Relaxed structures: Im-3m Na(100) on Pm-3m NbIr3(100)

4 cells of Na(100) on 5 of NbIr3(100), with [010] along [012]; the film is strained by +3.9% and +3.9% in the plane and −4.5% along its normal. The learned potential PET-MAD placed the film on the substrate, for up to three pairs of terminations. DFT then relaxed up to 6 Å on each side of the interface, with the rest of the substrate held and the rest of the film rigid, and the same atoms of each slab alone.

The interface (Ir45Na24Nb15), relaxed in r2SCAN+rVV10:
84
Lattice="3.8878 7.7755 0 -7.7755 3.8878 0 0 0 34.56" pbc="T T F"
Ir -1.941 1.939 6.97
Nb -7.77 3.886 6.951
Nb -3.882 3.886 6.951
Nb 0.006 3.886 6.951
Ir -5.828 5.827 6.97
Ir -1.941 5.827 6.97
Ir 1.947 5.827 6.97
Nb -3.882 7.774 6.951
Nb 0.006 7.774 6.951
Ir -1.941 9.715 6.97
Ir 0.002 1.939 8.838
Ir -5.829 3.886 8.838
Ir -1.942 3.886 8.838
Ir -3.886 5.826 8.838
Ir 0.002 5.826 8.838
Ir -5.829 7.774 8.838
Ir -1.942 7.774 8.838
Ir 1.946 7.774 8.838
Ir -3.886 9.714 8.838
Ir 0.002 9.714 8.838
Ir -1.944 1.942 10.8
Nb -7.773 3.888 10.849
Nb -3.886 3.888 10.849
Nb 0.002 3.888 10.849
Ir -5.832 5.83 10.8
Ir -1.944 5.83 10.8
Ir 1.944 5.83 10.8
Nb -3.886 7.775 10.849
Nb 0.002 7.775 10.849
Ir -1.944 9.718 10.8
Ir 0.002 1.944 12.731
Ir -5.831 3.886 12.731
Ir -1.944 3.887 12.731
Ir 1.944 3.886 12.731
Ir -3.886 5.829 12.731
Ir 0.001 5.83 12.731
Ir -1.941 7.775 12.731
Ir 1.946 7.774 12.731
Ir -3.888 9.72 12.731
Ir 0 9.717 12.731
Ir -1.943 1.942 14.668
Ir -5.83 5.827 14.673
Ir -1.939 5.831 14.673
Ir 1.941 5.83 14.673
Ir -1.943 9.722 14.673
Nb -7.763 3.888 14.786
Nb -3.899 3.886 14.785
Nb -0.001 3.899 14.785
Nb -3.886 7.775 14.779
Nb 0.003 7.763 14.785
Ir -0.001 1.954 16.537
Ir -1.954 3.884 16.537
Ir -3.879 5.828 16.54
Ir -5.834 7.767 16.54
Ir -1.939 7.781 16.54
Ir 1.956 7.776 16.537
Ir -3.894 9.722 16.54
Ir 0.003 9.707 16.537
Ir -5.831 3.886 16.585
Ir 0.001 5.83 16.585
Na -0.191 0.324 18.874
Na -3.696 3.562 18.874
Na -0.323 3.691 18.875
Na 2.17 5.495 18.936
Na -5.49 6.06 18.938
Na -2.165 6.165 18.935
Na 0.326 7.97 18.875
Na -2.282 9.489 18.938
Na -1.944 1.944 21.773
Na -3.887 7.774 21.823
Na -5.832 3.888 21.89
Na 0 5.832 21.891
Na 0.971 2.915 23.937
Na -2.916 4.859 23.937
Na 2.915 6.803 23.937
Na -0.972 8.747 23.937
Na -1.956 1.929 25.925
Na -5.844 3.873 25.925
Na -0.012 5.816 25.925
Na -3.9 7.76 25.925
Na 0.96 2.905 27.92
Na -2.928 4.848 27.92
Na 2.904 6.792 27.92
Na -0.984 8.736 27.92

The strained slab of Im-3m Na(100) alone (Na24), relaxed in r2SCAN+rVV10:
24
Lattice="3.8878 7.7755 0 -7.7755 3.8878 0 0 0 23.04" pbc="T T F"
Na -1.943 1.951 6.077
Na -5.827 3.897 6.078
Na -0.002 5.836 6.079
Na -3.887 7.779 6.079
Na 0.969 2.92 8.162
Na -2.915 4.863 8.164
Na 2.917 6.809 8.156
Na -0.973 8.755 8.158
Na -1.946 1.945 10.302
Na -5.834 3.891 10.302
Na 0.001 5.838 10.3
Na -3.89 7.78 10.3
Na 0.97 2.918 12.508
Na -2.918 4.862 12.508
Na 2.913 6.806 12.508
Na -0.974 8.75 12.508
Na -1.958 1.932 14.496
Na -5.846 3.875 14.496
Na -0.014 5.819 14.496
Na -3.902 7.763 14.496
Na 0.958 2.908 16.491
Na -2.93 4.851 16.491
Na 2.902 6.795 16.491
Na -0.986 8.739 16.491

The interface (Ir45Na24Nb15), relaxed in r2SCAN+rVV10:
84
Lattice="3.8878 7.7755 0 -7.7755 3.8878 0 0 0 34.56" pbc="T T F"
Ir -3.885 1.945 6.907
Ir 0.003 1.945 6.907
Ir -5.828 3.885 6.907
Ir -1.94 3.885 6.907
Ir -3.885 5.832 6.907
Ir 0.003 5.832 6.907
Ir -5.828 7.773 6.907
Ir -1.94 7.773 6.907
Ir 1.948 7.773 6.907
Ir -3.885 9.72 6.907
Ir -1.944 1.942 8.73
Nb -7.774 3.889 8.671
Nb -3.886 3.889 8.671
Nb 0.002 3.889 8.671
Ir -5.832 5.83 8.73
Ir -1.944 5.83 8.73
Ir 1.943 5.83 8.73
Nb -3.886 7.777 8.671
Nb 0.002 7.777 8.671
Ir -1.944 9.718 8.73
Ir 0 1.942 10.708
Ir -5.833 3.887 10.709
Ir -1.945 3.887 10.709
Ir 1.943 3.887 10.709
Ir -3.888 5.83 10.708
Ir 0 5.83 10.708
Ir -1.945 7.775 10.709
Ir 1.943 7.775 10.709
Ir -3.888 9.718 10.708
Ir 0 9.718 10.708
Nb -0.001 0.001 12.601
Ir -1.943 1.942 12.632
Nb -3.889 3.887 12.601
Nb 0.001 3.887 12.601
Ir -5.832 5.831 12.633
Ir -1.945 5.832 12.632
Ir 1.942 5.831 12.631
Nb -3.888 7.774 12.601
Nb 0 7.775 12.598
Ir -1.943 9.719 12.631
Ir 0.006 1.943 14.609
Ir -5.83 3.894 14.609
Ir -1.944 3.887 14.607
Ir -3.894 5.832 14.609
Ir -0.003 5.835 14.604
Ir -5.833 7.769 14.609
Ir -1.94 7.776 14.602
Ir 1.94 7.775 14.602
Ir -3.888 9.719 14.603
Ir 0.003 9.715 14.604
Nb -3.88 3.876 16.439
Nb -0.007 3.899 16.439
Nb -3.879 7.788 16.441
Nb 3.879 7.763 16.441
Ir -1.932 1.929 16.506
Ir -1.954 5.846 16.506
Ir 1.932 5.829 16.497
Nb 0 7.776 16.494
Ir -1.933 9.723 16.497
Ir -5.831 5.831 16.559
Na -0.06 2.151 19.08
Na -6.097 3.506 19.116
Na -0.633 5.528 19.145
Na -3.795 5.641 19.073
Na 2.067 7.331 19.096
Na -5.54 8.189 19.128
Na -2.054 8.25 19.107
Na -3.218 2.28 19.157
Na -1.917 3.921 22.001
Na -5.805 5.861 22.02
Na 0.024 7.8 21.999
Na -3.865 9.757 21.971
Na -0.947 1.004 23.998
Na -4.835 2.948 23.998
Na 0.997 4.892 23.998
Na -2.891 6.836 23.998
Na -1.931 3.905 25.985
Na -5.819 5.849 25.985
Na 0.013 7.793 25.985
Na -3.875 9.736 25.985
Na -0.959 0.993 27.981
Na -4.847 2.937 27.981
Na 0.985 4.881 27.981
Na -2.903 6.825 27.981
